Relaxed structures from a DFT study of these cases:
- an O vacancy with 2 N in place of 2 O beside it near the interface of amorphous Al2O3 on amorphous InGaZnO4
- an O vacancy near the interface of amorphous Al2O3 on amorphous InGaZnO4

They can include metastable forms and reference structures, such as a clean host or a free molecule. Learned potentials proposed many of the starting structures, and made any amorphous part.

A periodic cell (Al52Ga20In20N2O155Zn20, charge +4, net moment 2 μB), relaxed in HSE06:
269
Lattice="11 0 0 0 11 0 0 0 25.6374" pbc="T T T"
O 0.206 9.873 0.203
O 7.552 9.456 0.253
Ga 8.218 3.739 0.366
In 2.512 3.946 0.574
O 5.603 7.133 0.553
Zn 3.483 0.548 0.704
Zn 6.932 0.216 0.771
In 3.524 7.524 1.04
Ga 5.619 5.283 1.113
O 8.922 5.318 1.063
In 10.911 6.11 1.15
O 1.367 7.689 1.066
In 9.38 9.057 1.073
O 5.835 3.213 1.21
O 3.773 5.397 1.314
O 9.034 2.663 1.629
Zn 10.942 2.863 1.634
O 3.288 9.801 1.594
O 0.33 0.929 1.718
O 3.02 2.193 1.684
Zn 1.409 9.626 1.809
O 0.888 4.461 2.173
O 5.772 0.292 2.389
O 9.637 7.512 2.508
O 8.726 10.579 2.461
Ga 5.753 2.114 2.617
O 6.336 5.585 2.862
Zn 8.395 5.808 2.922
Ga 10.301 0.277 3.082
O 4.261 7.711 3.057
Ga 2.808 2.022 3.487
Zn 8.822 2.862 3.544
O 0.359 9.716 3.47
In 4.203 9.882 3.495
O 1.036 6.707 3.691
O 7.116 2.091 3.857
O 4.558 2.692 3.925
Ga 10.716 7.965 3.947
Zn 4.958 4.701 4
Ga 1.326 4.877 3.981
O 2.867 0.364 4.215
O 9.297 4.572 4.237
In 7.302 10.925 4.152
O 1.578 3.026 4.349
Zn 2.85 7.128 4.256
In 5.966 7.354 4.295
O 10.076 1.457 4.469
O 5.95 9.406 4.47
O 3.187 5.201 4.611
O 7.861 6.935 4.976
Zn 1.533 10.166 5.05
O 2.92 8.832 5.137
Ga 5.714 2.46 5.518
O 6.154 4.271 5.542
O 8.699 10.087 5.472
Zn 0.147 2.966 5.686
O 10.602 8.162 5.735
O 0.858 4.946 5.931
In 8.246 5.049 5.917
O 6.556 0.926 5.979
O 5.048 6.88 6.162
In 9.73 0.556 6.44
In 2.79 4.142 6.457
In 8.598 8.261 6.518
O 4.157 2.449 6.644
Zn 0.274 6.601 6.708
O 0.76 10.768 6.747
In 3.851 8.351 6.934
O 9.774 2.607 7.042
Zn 2.783 0.984 7.072
O 1.537 2.566 7.189
O 9.374 6.377 7.326
O 4.153 10.444 7.324
Zn 5.687 5.429 7.354
O 1.699 7.76 7.631
In 6.353 10.881 7.709
O 7.463 4.467 7.761
O 7.073 8.895 7.846
Ga 0.778 9.358 7.946
O 8.441 0.464 8.134
O 4.025 4.601 8.138
In 8.1 2.585 8.459
Ga 4.41 2.725 8.582
O 6.095 1.932 8.678
In 0.271 3.039 8.783
O 10.127 9.128 8.78
Zn 8.636 5.555 8.94
O 4.204 8.372 9.039
O 3.306 1.208 9.123
Ga 3.868 10.273 9.217
O 5.974 6.126 9.328
O 1.958 9.822 9.375
O 9.456 3.826 9.59
Zn 2.206 7.705 9.585
In 6.293 8.181 9.624
O 10.906 1.23 9.765
O 5.641 10.47 9.907
In 9.358 10.908 9.95
O 1.713 3.932 9.98
Zn 1.64 0.571 10.141
Ga 4.52 5.295 10.092
O 8.326 7.027 10.25
Ga 9.949 7.937 10.255
O 4.512 3.434 10.393
O 0.473 6.994 10.436
Zn 6.135 1.391 10.596
O 8.092 1.486 10.604
O 3.163 6.463 10.713
Ga 2.863 3.029 11.189
O 9.663 9.404 11.417
In 1.259 5.398 11.53
Zn 7.256 5.887 11.521
In 9.305 2.818 11.568
O 2.219 1.418 11.748
O 3.468 9.39 11.844
O 5.347 5.869 11.92
Ga 4.249 7.516 11.918
O 5.955 8.455 11.885
O 0.015 3.703 12.129
Zn 5.067 10.443 12.242
O 5.304 1.367 12.327
O 8.171 4.446 12.361
O 2.79 4.249 12.545
O 10.181 1.159 12.869
Ga 1.012 1.294 13.099
Ga 9.932 9.075 13.198
Zn 4.345 4.925 13.341
Ga 2.392 9.149 13.329
O 0.645 8.332 13.436
O 3.304 7.363 13.474
O 8.418 7.824 13.503
O 0.605 5.644 13.631
Ga 6.663 8.524 13.632
Ga 5.97 2.12 13.819
Al 0.132 4.003 13.828
O 7.812 2.256 13.991
Al 7.916 4.065 14.047
O 6.35 10.295 13.993
O 1.602 10.78 13.952
O 5.957 3.98 14.213
O 1.067 2.621 14.378
Al 0.769 7.013 14.637
In 9.329 1.028 14.792
O 9.634 9.978 14.755
O 9.637 3.914 14.883
O 7.671 5.541 15.048
O 5.779 7.68 15.046
Al 8.61 7.005 15.081
O 3.186 9.219 15.133
O 4.224 5.672 15.277
Al 3.792 7.492 15.261
O 5.322 1.446 15.461
Al 5.942 5.325 15.63
O 10.286 7.273 15.574
Al 6.215 10.908 15.635
O 2.079 6.729 15.74
Al 1.995 10.399 15.657
O 3.145 3.358 15.873
Al 1.577 2.477 16.087
Al 2.664 5.062 16.091
O 8.199 8.307 16.234
Al 9.918 8.963 16.243
O 7.791 0.486 16.258
O 2.312 0.932 16.391
O 10.587 1.803 16.434
O 0.886 4.25 16.429
O 0.588 9.599 16.433
Al 10.269 3.541 16.49
Al 4.554 2.623 16.571
Al 6.558 8.105 16.833
O 5.612 9.707 16.769
O 5.523 4.056 16.976
O 6.417 6.346 17.113
O 3.998 7.641 17.292
O 7.654 2.893 17.821
Al 4.265 9.275 17.797
O 2.778 10.091 17.824
Al 7.815 1.049 17.881
O 2.776 5.207 17.892
O 4.19 1.85 18.097
O 1.507 2.503 18.14
Al 1.071 9.492 18.123
Al 2.586 0.927 18.259
O 10.051 3.432 18.27
Al 5.981 5.159 18.26
Al 2.808 6.888 18.357
O 10.114 8.965 18.441
Al 1.373 4.288 18.506
Al 10.853 1.738 18.625
N 7.592 3.874 18.554
O 1.336 7.818 18.577
O 6.93 8.5 18.613
O 6.38 0.51 18.657
O 9.296 0.743 18.731
O 0.823 0.116 18.84
O 0.13 5.565 18.811
Al 10.652 7.271 19.128
O 8.883 6.504 19.176
Al 9.564 4.834 19.27
Al 4.979 1.389 19.624
O 4.692 9.196 19.568
Al 6.392 9.972 19.616
Al 9.484 10.21 19.619
Al 7.369 7.189 19.728
N 5.991 5.896 19.925
O 3.224 0.688 20.042
O 3.447 6.702 20.021
O 1.848 4.222 20.315
O 0.373 1.869 20.431
O 5.88 2.719 20.544
O 7.959 10.125 20.462
Al 4.928 7.566 20.648
Al 0.998 0.127 20.718
O 1.988 9.545 20.845
O 5.547 0.169 20.888
O 10.815 7.336 20.892
O 9.627 4.53 20.965
O 10.447 10.249 21.04
Al 5.837 4.459 21.118
Al 2.828 5.471 21.118
Al 3.742 10.166 21.079
O 6.689 8.12 21.198
Al 1.241 2.969 21.449
Al 1.226 8.149 21.693
O 4.163 4.487 21.782
Al 10.926 5.699 21.836
Al 6.529 1.52 21.91
O 4.08 8.501 21.899
O 1.688 6.404 22.079
Al 7.565 9.492 22.083
O 8.154 2.272 22.3
O 7.051 4.801 22.39
O 0.955 0.365 22.504
O 2.561 2.388 22.533
Al 8.721 4.139 22.464
O 0.452 4.036 22.606
O 3.813 10.909 22.816
Al 10.508 10.235 22.878
Al 3.995 3.243 23.043
O 9.631 5.91 23.033
O 9.004 9.036 22.971
O 6.868 10.935 22.954
O 5.505 2.315 23.157
O 0.592 8.791 23.242
Al 2.388 0.779 23.327
O 4.96 6.446 23.383
Al 4.141 7.952 23.57
Al 6.475 5.776 23.788
Al 9.207 7.431 23.788
Al 5.279 10.802 23.818
Al 8.697 1.744 23.924
O 9.944 0.508 24.154
O 9.285 3.527 24.168
O 7.51 7.159 24.211
Al 0.079 3.894 24.32
O 5.346 9.098 24.272
O 2.776 8.053 24.65
O 3.989 3.404 24.77
O 2.079 0.492 24.982
Al 0.988 8.357 24.985
Al 5.667 2.606 25.084
O 6.606 4.595 25.122
O 7.464 1.947 25.187
O 0.957 5.104 25.202
O 10.22 7.614 25.219
Al 6.531 8.227 25.241
O 5.173 0.781 25.291
O 0.5 2.526 25.317
Al 0.382 0.709 25.517

A periodic cell (Al52Ga20In20N2O155Zn20, charge +3, net moment 1 μB), relaxed in HSE06:
269
Lattice="11 0 0 0 11 0 0 0 25.6374" pbc="T T T"
O 7.559 9.466 0.247
O 0.223 9.877 0.195
Ga 8.236 3.747 0.358
In 2.524 3.943 0.563
O 5.631 7.149 0.586
Zn 6.926 0.225 0.74
Zn 3.5 0.55 0.696
In 3.54 7.529 1.02
Ga 5.628 5.286 1.113
O 8.939 5.314 1.086
O 1.38 7.69 1.062
In 9.387 9.059 1.064
O 5.822 3.204 1.203
In 10.923 6.114 1.163
O 3.782 5.402 1.296
O 9.035 2.658 1.623
Zn 10.945 2.858 1.627
O 3.302 9.8 1.583
O 0.339 0.924 1.714
O 3.023 2.193 1.681
Zn 1.422 9.629 1.8
O 0.894 4.447 2.18
O 5.782 0.286 2.372
O 9.643 7.517 2.51
O 8.749 10.567 2.471
Ga 5.766 2.107 2.612
O 6.337 5.566 2.869
Zn 8.404 5.805 2.942
Ga 10.322 0.272 3.086
O 4.26 7.703 3.051
Ga 2.813 2.012 3.483
Zn 8.83 2.85 3.54
O 0.379 9.709 3.472
In 4.213 9.871 3.484
O 1.034 6.693 3.68
O 7.127 2.074 3.854
O 4.565 2.674 3.925
Ga 10.726 7.963 3.944
Zn 4.964 4.683 4.01
Ga 1.327 4.861 3.984
In 7.317 10.912 4.143
O 2.871 0.347 4.194
Zn 2.849 7.113 4.239
O 9.299 4.554 4.252
In 5.965 7.337 4.29
O 1.591 3.01 4.367
O 5.965 9.39 4.447
O 10.088 1.447 4.477
O 3.187 5.187 4.606
O 7.86 6.907 4.971
O 2.921 8.812 5.132
Zn 1.549 10.159 5.056
Ga 5.703 2.437 5.527
O 8.704 10.078 5.479
O 6.153 4.245 5.551
Zn 0.142 2.958 5.698
O 10.596 8.139 5.732
O 0.856 4.935 5.926
In 8.242 5.022 5.933
O 6.543 0.899 5.968
O 5.043 6.86 6.152
In 9.731 0.546 6.457
In 2.786 4.121 6.456
In 8.597 8.24 6.513
O 4.147 2.424 6.647
Zn 0.265 6.584 6.716
O 0.764 10.749 6.751
In 3.839 8.324 6.933
Zn 2.769 0.971 7.094
O 9.758 2.6 7.05
O 1.525 2.56 7.207
O 9.368 6.354 7.336
O 4.133 10.421 7.309
Zn 5.675 5.419 7.368
O 1.686 7.741 7.639
In 6.356 10.852 7.699
O 7.453 4.45 7.778
O 7.064 8.858 7.82
Ga 0.777 9.348 7.965
O 8.437 0.444 8.145
O 4.012 4.581 8.131
In 8.092 2.568 8.489
Ga 4.41 2.716 8.594
O 6.088 1.916 8.687
In 0.255 3.027 8.808
O 10.126 9.11 8.792
Zn 8.619 5.54 8.961
O 4.192 8.348 9.033
O 3.316 1.182 9.127
Ga 3.87 10.246 9.204
O 5.952 6.125 9.318
O 1.96 9.797 9.387
O 9.442 3.809 9.622
Zn 2.191 7.666 9.593
In 6.286 8.177 9.622
O 10.928 1.178 9.71
O 5.668 10.428 9.838
O 1.673 3.927 10.02
In 9.363 10.9 9.971
Ga 4.524 5.295 10.127
Zn 1.656 0.551 10.154
O 8.31 7.025 10.257
Ga 9.943 7.923 10.271
O 4.489 3.436 10.396
O 0.456 6.963 10.461
Zn 6.136 1.304 10.592
O 8.089 1.476 10.604
O 3.156 6.454 10.731
Ga 2.851 3.036 11.209
O 9.653 9.389 11.428
In 9.252 2.816 11.632
In 1.208 5.369 11.595
Zn 7.262 5.935 11.586
O 2.21 1.42 11.751
O 5.344 5.863 11.931
Ga 4.242 7.511 11.931
O 5.938 8.459 11.906
O 3.451 9.381 11.864
O 10.973 3.68 12.211
O 5.275 1.347 12.307
O 8.161 4.478 12.387
Zn 4.99 10.444 12.378
O 2.78 4.252 12.564
O 10.161 1.107 12.835
Ga 0.988 1.284 13.091
Ga 9.909 9.075 13.219
Ga 2.352 9.104 13.332
Zn 4.323 4.943 13.375
O 0.61 8.293 13.441
O 3.29 7.331 13.479
O 8.386 7.826 13.509
O 0.559 5.615 13.687
Ga 6.638 8.536 13.66
Ga 5.956 2.107 13.797
O 7.803 2.239 13.875
Al 0.082 3.975 13.935
O 1.568 10.748 13.916
O 6.321 10.308 14.026
Al 7.888 4.057 14.067
O 5.937 3.959 14.221
O 1.027 2.567 14.395
Al 0.718 6.998 14.675
In 9.324 1.044 14.777
O 9.606 9.982 14.767
O 9.562 3.845 14.93
O 7.627 5.555 15.029
Al 8.568 7.013 15.099
O 5.73 7.714 15.064
O 3.157 9.204 15.117
O 4.201 5.656 15.308
Al 3.77 7.479 15.278
O 5.301 1.451 15.434
O 10.24 7.285 15.598
Al 1.972 10.398 15.625
Al 5.916 5.29 15.67
O 2.05 6.72 15.747
Al 6.222 10.941 15.677
O 3.095 3.354 15.882
Al 1.505 2.458 16.124
Al 2.603 5.042 16.112
O 7.8 0.555 16.244
O 8.151 8.33 16.229
Al 9.883 8.979 16.276
O 2.301 0.918 16.358
O 0.765 4.194 16.403
O 0.579 9.591 16.409
O 10.548 1.764 16.462
Al 4.534 2.634 16.546
Al 10.082 3.46 16.62
Al 6.518 8.097 16.845
O 5.6 9.743 16.808
O 5.565 4.004 16.988
O 6.395 6.337 17.11
O 3.966 7.645 17.287
O 8.153 3.137 17.436
Al 7.908 1.3 17.811
Al 4.242 9.272 17.803
O 2.768 10.099 17.818
O 2.637 5.191 17.896
O 4.216 1.819 18.055
O 1.57 2.454 18.132
Al 1.065 9.502 18.096
Al 2.619 0.925 18.237
N 7.929 4.148 18.325
Al 6.22 5.053 18.258
Al 2.761 6.868 18.337
O 10.088 9.015 18.396
O 10.374 3.435 18.457
Al 1.175 4.268 18.459
O 6.495 0.679 18.625
O 1.328 7.856 18.599
O 6.894 8.523 18.61
Al 10.932 1.722 18.708
O 0.029 5.666 18.694
O 9.31 0.835 18.761
O 0.815 0.084 18.874
Al 10.616 7.323 19.136
Al 9.506 4.874 19.238
O 8.883 6.618 19.273
Al 6.428 10.079 19.514
Al 5.02 1.449 19.586
O 4.709 9.249 19.563
Al 9.493 10.274 19.593
Al 7.356 7.236 19.753
N 6.026 5.897 19.896
O 3.262 0.696 20.023
O 3.452 6.715 19.988
O 1.742 4.28 20.307
O 7.964 10.115 20.421
O 0.438 1.828 20.488
O 5.911 2.778 20.516
Al 4.937 7.585 20.599
Al 1.016 0.099 20.747
O 5.598 0.226 20.833
O 10.86 7.345 20.897
O 2.018 9.548 20.873
O 9.639 4.571 20.955
Al 3.768 10.18 21.047
O 10.44 10.255 21.039
Al 5.845 4.505 21.103
Al 2.815 5.48 21.065
O 6.684 8.108 21.231
Al 1.249 2.997 21.453
Al 1.261 8.139 21.701
O 4.154 4.505 21.751
Al 10.941 5.701 21.811
Al 6.547 1.552 21.878
O 4.101 8.491 21.885
Al 7.564 9.495 22.044
O 1.723 6.402 22.092
O 8.173 2.291 22.292
Al 8.74 4.169 22.448
O 7.058 4.812 22.398
O 0.971 0.319 22.539
O 2.57 2.396 22.526
O 0.446 4.035 22.62
O 3.842 10.921 22.788
Al 10.505 10.222 22.875
O 6.874 10.945 22.923
Al 4.003 3.265 23.021
O 9.658 5.917 23.038
O 8.994 9.044 22.964
O 5.518 2.341 23.135
O 0.579 8.766 23.244
Al 2.412 0.78 23.316
O 4.96 6.429 23.457
Al 4.152 7.945 23.554
Al 6.494 5.777 23.797
Al 9.223 7.441 23.777
Al 5.299 10.799 23.794
Al 8.705 1.754 23.913
O 9.946 0.513 24.154
O 9.283 3.541 24.179
O 7.531 7.155 24.225
Al 0.077 3.907 24.326
O 5.356 9.098 24.266
O 2.786 8.067 24.641
O 3.997 3.408 24.755
O 2.101 0.512 24.978
Al 0.995 8.354 24.979
Al 5.673 2.61 25.067
O 6.626 4.599 25.138
O 7.468 1.947 25.176
O 0.963 5.108 25.216
O 10.22 7.619 25.227
Al 6.542 8.228 25.237
O 5.18 0.784 25.266
O 0.503 2.533 25.317
Al 0.395 0.712 25.502

A periodic cell (Al52Ga20In20N2O155Zn20, charge +2), relaxed in HSE06:
269
Lattice="11 0 0 0 11 0 0 0 25.6374" pbc="T T T"
O 7.577 9.459 0.237
O 0.247 9.877 0.19
Ga 8.265 3.744 0.336
In 2.548 3.943 0.54
O 5.671 7.159 0.613
Zn 6.936 0.216 0.723
Zn 3.513 0.551 0.684
In 3.569 7.53 1.003
Ga 5.652 5.286 1.097
O 8.964 5.309 1.083
O 1.403 7.689 1.057
In 9.405 9.058 1.05
O 5.827 3.197 1.191
In 10.943 6.116 1.157
O 3.805 5.402 1.28
O 9.053 2.658 1.616
Zn 10.964 2.859 1.613
O 3.321 9.802 1.575
O 0.356 0.924 1.705
O 3.033 2.195 1.67
Zn 1.44 9.625 1.794
O 0.909 4.446 2.18
O 5.804 0.281 2.369
O 9.654 7.517 2.505
O 8.769 10.56 2.469
Ga 5.788 2.104 2.602
O 6.353 5.556 2.864
Zn 8.421 5.798 2.934
O 4.272 7.701 3.043
Ga 10.34 0.272 3.077
Ga 2.826 2.012 3.471
Zn 8.847 2.849 3.529
O 0.396 9.708 3.467
In 4.231 9.869 3.474
O 1.045 6.694 3.675
O 7.146 2.071 3.846
O 4.581 2.667 3.912
Ga 10.737 7.963 3.938
Zn 4.976 4.676 3.998
Ga 1.339 4.859 3.977
In 7.333 10.908 4.133
O 2.884 0.344 4.175
Zn 2.862 7.111 4.229
O 9.307 4.55 4.253
In 5.977 7.331 4.278
O 1.613 3.007 4.372
O 5.982 9.384 4.438
O 10.104 1.445 4.473
O 3.199 5.184 4.592
O 7.868 6.9 4.972
Zn 1.565 10.162 5.049
O 2.931 8.811 5.122
Ga 5.704 2.43 5.522
O 6.159 4.236 5.546
O 8.714 10.08 5.481
Zn 0.144 2.96 5.693
O 10.599 8.132 5.725
O 0.862 4.935 5.915
In 8.247 5.015 5.935
O 6.545 0.89 5.956
O 5.046 6.858 6.137
In 2.789 4.11 6.44
In 9.74 0.549 6.459
In 8.604 8.236 6.512
O 4.147 2.41 6.635
Zn 0.268 6.58 6.714
O 0.774 10.746 6.742
In 3.847 8.323 6.925
O 9.752 2.607 7.042
Zn 2.763 0.97 7.098
O 1.52 2.56 7.206
O 9.374 6.347 7.339
O 4.129 10.42 7.297
Zn 5.671 5.421 7.365
O 1.688 7.74 7.63
In 6.363 10.85 7.69
O 7.453 4.45 7.778
O 7.067 8.85 7.809
Ga 0.782 9.35 7.963
O 8.441 0.445 8.142
O 4.009 4.573 8.105
In 8.093 2.569 8.498
Ga 4.413 2.721 8.586
O 6.089 1.919 8.682
In 0.251 3.028 8.813
O 10.129 9.107 8.782
Zn 8.612 5.537 8.97
O 4.196 8.352 9.021
O 3.324 1.181 9.122
Ga 3.877 10.246 9.194
O 5.943 6.134 9.294
O 1.966 9.792 9.383
O 9.44 3.806 9.629
Zn 2.194 7.656 9.583
In 6.289 8.18 9.621
O 10.944 1.152 9.658
O 5.684 10.427 9.802
O 1.664 3.933 10.018
In 9.367 10.907 9.975
Zn 1.665 0.545 10.155
Ga 4.546 5.306 10.153
O 8.31 7.031 10.256
Ga 9.946 7.926 10.266
O 4.486 3.445 10.384
O 0.455 6.958 10.448
Zn 6.136 1.282 10.59
O 8.089 1.482 10.598
O 3.167 6.466 10.726
Ga 2.848 3.045 11.203
O 9.652 9.392 11.419
In 1.191 5.367 11.605
Zn 7.283 5.986 11.641
O 2.202 1.431 11.742
In 9.228 2.819 11.671
O 5.351 5.873 11.927
Ga 4.244 7.526 11.932
O 5.941 8.461 11.891
O 3.451 9.404 11.866
O 10.961 3.682 12.225
O 5.263 1.364 12.298
O 8.157 4.496 12.393
O 2.787 4.269 12.544
Zn 4.938 10.481 12.455
O 10.151 1.103 12.824
Ga 0.976 1.298 13.086
Ga 9.899 9.089 13.219
Ga 2.333 9.105 13.324
Zn 4.321 4.95 13.381
O 0.594 8.295 13.423
O 3.274 7.339 13.462
O 8.371 7.838 13.495
O 0.547 5.624 13.678
Ga 6.627 8.56 13.656
Ga 5.952 2.119 13.795
O 7.802 2.243 13.833
O 1.555 10.753 13.899
Al 0.071 3.984 13.965
O 6.304 10.334 14.026
Al 7.88 4.066 14.077
O 5.929 3.962 14.205
O 1.04 2.579 14.377
Al 0.698 7.007 14.67
In 9.318 1.064 14.79
O 9.599 9.996 14.76
O 9.542 3.85 14.914
O 7.595 5.58 14.998
O 5.702 7.749 15.039
Al 8.548 7.024 15.096
O 3.144 9.215 15.095
O 4.184 5.665 15.29
Al 3.757 7.488 15.272
O 5.299 1.466 15.429
O 10.221 7.301 15.582
Al 1.963 10.41 15.614
Al 5.897 5.303 15.677
O 2.035 6.728 15.729
Al 6.228 10.965 15.693
O 3.08 3.36 15.885
Al 1.465 2.464 16.126
Al 2.571 5.042 16.104
O 8.135 8.354 16.208
O 7.807 0.554 16.254
O 2.292 0.928 16.34
Al 9.87 8.993 16.277
O 10.56 1.782 16.427
O 0.728 4.198 16.378
O 0.573 9.595 16.392
Al 4.537 2.666 16.546
Al 9.979 3.46 16.659
Al 6.51 8.117 16.84
O 5.59 9.757 16.807
O 5.583 4.022 16.969
O 6.353 6.378 17.081
O 8.225 3.102 17.349
O 3.938 7.66 17.265
Al 7.933 1.37 17.813
Al 4.232 9.277 17.797
O 2.762 10.107 17.796
O 2.605 5.197 17.882
O 4.228 1.817 18.04
O 1.582 2.45 18.126
Al 1.058 9.502 18.081
Al 2.628 0.933 18.216
Al 6.385 5.047 18.212
Al 2.753 6.867 18.324
N 7.98 4.184 18.352
Al 1.142 4.271 18.446
O 10.091 9.018 18.378
O 10.418 3.418 18.481
O 6.517 0.698 18.625
O 1.326 7.861 18.593
O 6.91 8.541 18.601
Al 10.947 1.724 18.73
O 0.005 5.665 18.685
O 9.332 0.836 18.757
O 0.822 0.076 18.876
Al 10.616 7.313 19.149
Al 9.46 4.847 19.225
O 8.907 6.656 19.352
O 4.717 9.245 19.547
Al 6.45 10.092 19.496
Al 5.036 1.447 19.571
Al 9.511 10.281 19.579
Al 7.369 7.256 19.756
N 6.043 5.924 19.864
O 3.277 0.687 20.008
O 3.452 6.718 19.968
O 1.756 4.287 20.303
O 7.984 10.123 20.415
O 0.471 1.816 20.502
O 5.887 2.754 20.545
Al 4.952 7.573 20.558
Al 1.042 0.087 20.741
O 5.607 0.206 20.825
O 10.912 7.34 20.905
O 2.046 9.543 20.879
Al 5.883 4.509 21.039
O 9.695 4.572 20.962
Al 3.796 10.172 21.031
O 10.459 10.249 21.032
Al 2.84 5.477 21.051
O 6.692 8.123 21.232
Al 1.279 2.999 21.444
O 4.195 4.523 21.739
Al 1.307 8.125 21.703
Al 10.973 5.69 21.798
Al 6.556 1.549 21.864
O 4.12 8.462 21.871
Al 7.584 9.497 22.029
O 1.768 6.393 22.106
O 8.188 2.284 22.282
Al 8.761 4.155 22.417
O 7.079 4.806 22.372
O 0.994 0.306 22.54
O 2.611 2.389 22.507
O 0.493 4.027 22.628
O 3.864 10.904 22.784
Al 10.528 10.212 22.86
O 6.897 10.946 22.919
Al 4.041 3.269 22.996
O 9.703 5.91 23.049
O 9.013 9.042 22.958
O 5.541 2.322 23.147
O 0.602 8.757 23.242
Al 2.438 0.779 23.301
O 4.982 6.42 23.52
Al 4.175 7.936 23.542
Al 6.526 5.763 23.777
Al 9.254 7.437 23.763
Al 5.322 10.794 23.783
Al 8.717 1.743 23.899
O 9.965 0.509 24.149
O 9.299 3.533 24.169
O 7.56 7.143 24.217
Al 0.091 3.914 24.316
O 5.378 9.092 24.258
O 2.811 8.073 24.638
O 4.018 3.408 24.737
O 2.121 0.522 24.967
Al 1.017 8.354 24.971
Al 5.689 2.598 25.056
O 6.658 4.596 25.133
O 7.487 1.938 25.173
O 0.98 5.107 25.219
O 10.24 7.621 25.226
Al 6.564 8.215 25.22
O 5.198 0.771 25.265
O 0.517 2.537 25.311
Al 0.413 0.713 25.485
